Relaxed surfaces of LaY2Ge4 (Immm)

Miller indices refer to the conventional cell with roughly a = 4.1 Å, b = 4.3 Å, c = 18.1 Å. A slab's termination, or an adsorbate's site, needn't be the most stable one. Unless it was free, the lattice is the bulk crystal's, which may come from another functional.

A (001) slab (16 Ge, 4 La and 8 Y atoms), relaxed in r2SCAN:
28
Lattice="4.3737 0 0 0 8.0975 0 0 0 33.9467" pbc="T T F"
La 0 0 8.161
Ge 2.187 1.98 9
Ge 2.187 6.117 9
Ge 2.187 0 10.649
Ge 2.187 4.049 10.627
Y 0 2.12 11.141
Y 0 5.978 11.141
Y 2.187 0 13.647
Y 2.187 4.049 13.643
Ge 0 2.026 14.054
Ge 0 6.071 14.054
Ge 0 0 15.705
Ge 0 4.049 15.713
La 2.187 2.027 16.973
La 2.187 6.071 16.973
Ge 0 0 18.242
Ge 0 4.049 18.233
Ge 0 2.026 19.893
Ge 0 6.071 19.893
Y 2.187 0 20.299
Y 2.187 4.049 20.304
Y 0 2.12 22.806
Y 0 5.978 22.806
Ge 2.187 0 23.298
Ge 2.187 4.049 23.32
Ge 2.187 1.98 24.947
Ge 2.187 6.117 24.947
La 0 0 25.786

A (001) slab (8 Ge, 2 La and 4 Y atoms), relaxed in r2SCAN:
14
Lattice="4.0487 0 0 0 4.3737 0 0 0 31.4487" pbc="T T F"
Y 2.024 0 7.92
Ge 0 2.187 8.051
Ge 2.024 2.187 9.826
La 0 0 11.149
Ge 2.024 2.187 12.393
Ge 0 2.187 14.043
Y 2.024 0 14.47
Y 0 2.187 16.978
Ge 2.024 0 17.406
Ge 0 0 19.056
La 2.024 2.187 20.3
Ge 0 0 21.623
Ge 2.024 0 23.398
Y 0 2.187 23.529

A (112) slab (16 Ge, 4 La and 8 Y atoms), relaxed in r2SCAN:
28
Lattice="5.96 0 0 -0.2296 9.6235 0 0 0 25.1504" pbc="T T F"
Ge 1.768 2.113 7.813
Ge 0.222 7.42 7.861
Y 4.63 2.695 8.099
Ge 0.151 0.262 8.409
La 3.009 8.672 8.365
Ge 4.545 5.652 8.581
Y 1.582 4.993 8.774
Ge 4.897 1.303 10.681
Ge 3.286 6.541 10.749
Y 1.852 1.783 10.78
La 0.223 7.776 11.143
Ge 3.191 8.963 11.489
Y 4.813 4.144 11.559
Ge 1.817 4.579 11.657
Ge 2.082 0.458 13.493
Y 5.046 0.893 13.591
Ge 0.478 5.698 13.662
La 3.446 6.884 14.008
Y 2.047 3.254 14.37
Ge 0.383 8.12 14.401
Ge 4.962 3.734 14.47
Y 2.316 0.044 16.377
Ge 5.083 9.009 16.569
Ge 3.748 4.775 16.741
La 0.66 5.988 16.785
Y 5.229 2.342 17.051
Ge 2.131 2.924 17.338
Ge 3.447 7.241 17.289

A (110) slab (32 Ge, 8 La and 16 Y atoms), relaxed in r2SCAN:
56
Lattice="5.96 0 0 0 18.3067 0 0 0 27.5245" pbc="T T F"
Ge 0.178 7.904 7.887
Ge 0.178 10.403 7.887
La 3.105 9.153 8.072
Ge 1.764 2.87 9.243
Ge 4.576 6.449 9.185
Ge 4.576 11.857 9.185
Ge 1.764 15.437 9.243
Y 4.617 3.467 9.376
Y 4.617 14.84 9.376
Y 1.593 5.837 9.462
Y 1.593 12.47 9.462
Ge 0.197 1.294 10.442
Ge 0.197 17.012 10.442
La 3.195 0 10.59
Ge 3.239 7.9 10.926
Ge 3.239 10.407 10.926
La 0.229 9.153 10.959
Ge 4.874 2.913 12.244
Y 1.845 3.342 12.208
Y 1.845 14.965 12.208
Ge 4.874 15.393 12.244
Y 4.81 5.838 12.361
Ge 1.818 6.258 12.358
Ge 1.818 12.048 12.358
Y 4.81 12.468 12.361
La 0.463 0 13.558
Ge 3.449 1.249 13.584
Ge 3.449 17.058 13.584
Ge 0.449 7.904 13.941
Ge 0.449 10.402 13.941
La 3.435 9.153 13.967
Ge 2.08 2.895 15.167
Y 5.049 3.315 15.163
Y 5.049 14.992 15.163
Ge 2.08 15.412 15.167
Y 2.053 5.811 15.317
Ge 4.984 6.24 15.281
Ge 4.984 12.067 15.281
Y 2.053 12.495 15.317
La 3.669 0 16.565
Ge 0.659 1.254 16.598
Ge 0.659 17.053 16.598
La 0.704 9.153 16.934
Ge 3.701 7.859 17.082
Ge 3.701 10.448 17.082
Y 2.305 3.317 18.063
Y 5.241 5.686 18.149
Y 5.241 12.62 18.149
Y 2.305 14.99 18.063
Ge 5.283 2.704 18.34
Ge 2.135 6.284 18.282
Ge 2.135 12.023 18.282
Ge 5.283 15.603 18.34
La 0.793 0 19.453
Ge 3.72 1.249 19.638
Ge 3.72 17.057 19.638

A (114) slab (40 Ge, 10 La and 20 Y atoms), relaxed in r2SCAN:
70
Lattice="11.2004 0 0 -2.6827 11.6142 0 0 0 28.1003" pbc="T T F"
La 0.242 0.085 8.024
Ge 2.7 2.22 8.253
Ge 1.468 8.217 8.272
Ge -0.958 9.006 8.386
Ge 0.352 3.142 8.456
Y 2.346 5.32 8.53
Y 1.171 11.127 8.61
Ge 6.049 10.754 9.318
Ge 7.279 4.854 9.48
Y 5.117 2.912 9.827
Ge 5.038 5.961 9.828
Y 3.831 8.739 9.82
Ge 6.432 0.17 9.862
La 7.714 8.085 10.249
La 9.016 2.317 10.294
Ge 0.525 4.529 10.646
Ge -0.824 10.36 10.618
Ge 9.327 5.547 10.882
Y 0.281 7.586 10.862
Y 1.655 1.803 10.997
Ge 7.983 11.27 10.978
Ge 6.441 1.462 12.118
Ge 5.089 7.282 12.099
Y 2.98 5.194 12.274
Y 1.665 10.995 12.279
Ge 4.039 2.386 12.514
Ge 2.662 8.185 12.477
La 6.803 4.647 12.78
La 5.467 10.451 12.781
Ge 10.94 1.078 13.145
Ge 9.577 6.867 13.122
Ge 8.521 1.966 13.427
Y -0.582 4.103 13.362
Ge 7.185 7.779 13.421
Y -1.9 9.9 13.394
Y 2.147 1.668 14.738
Ge 4.244 3.805 14.673
Y 0.782 7.486 14.706
Ge 2.897 9.607 14.679
Ge 1.826 4.694 14.955
Ge 0.506 10.519 14.979
La 5.963 1.124 15.321
La 4.616 6.935 15.319
Ge 8.727 3.386 15.586
Ge 7.421 9.2 15.623
Y 9.785 0.578 15.826
Y 8.418 6.391 15.821
Ge 6.325 4.309 15.982
Ge 4.994 10.103 16.002
Y -0.09 3.968 17.103
Ge 2.1 6.116 17.122
Ge 3.438 0.225 17.219
Y -1.399 9.799 17.238
Ge 1.04 1.242 17.455
Ge -0.294 7.026 17.482
La 3.75 3.454 17.807
La 2.369 9.3 17.851
Ge 6.333 5.602 18.238
Y 7.648 2.859 18.273
Y 6.252 8.646 18.28
Ge 5.045 11.424 18.272
Ge 5.487 0.918 18.62
Ge 4.034 6.632 18.782
Y 8.912 6.258 19.491
Y 10.42 0.452 19.57
Ge 1.213 2.63 19.645
Ge -0.159 8.379 19.714
Ge 10.066 3.552 19.847
Ge 8.615 9.169 19.828
La 1.323 5.687 20.076
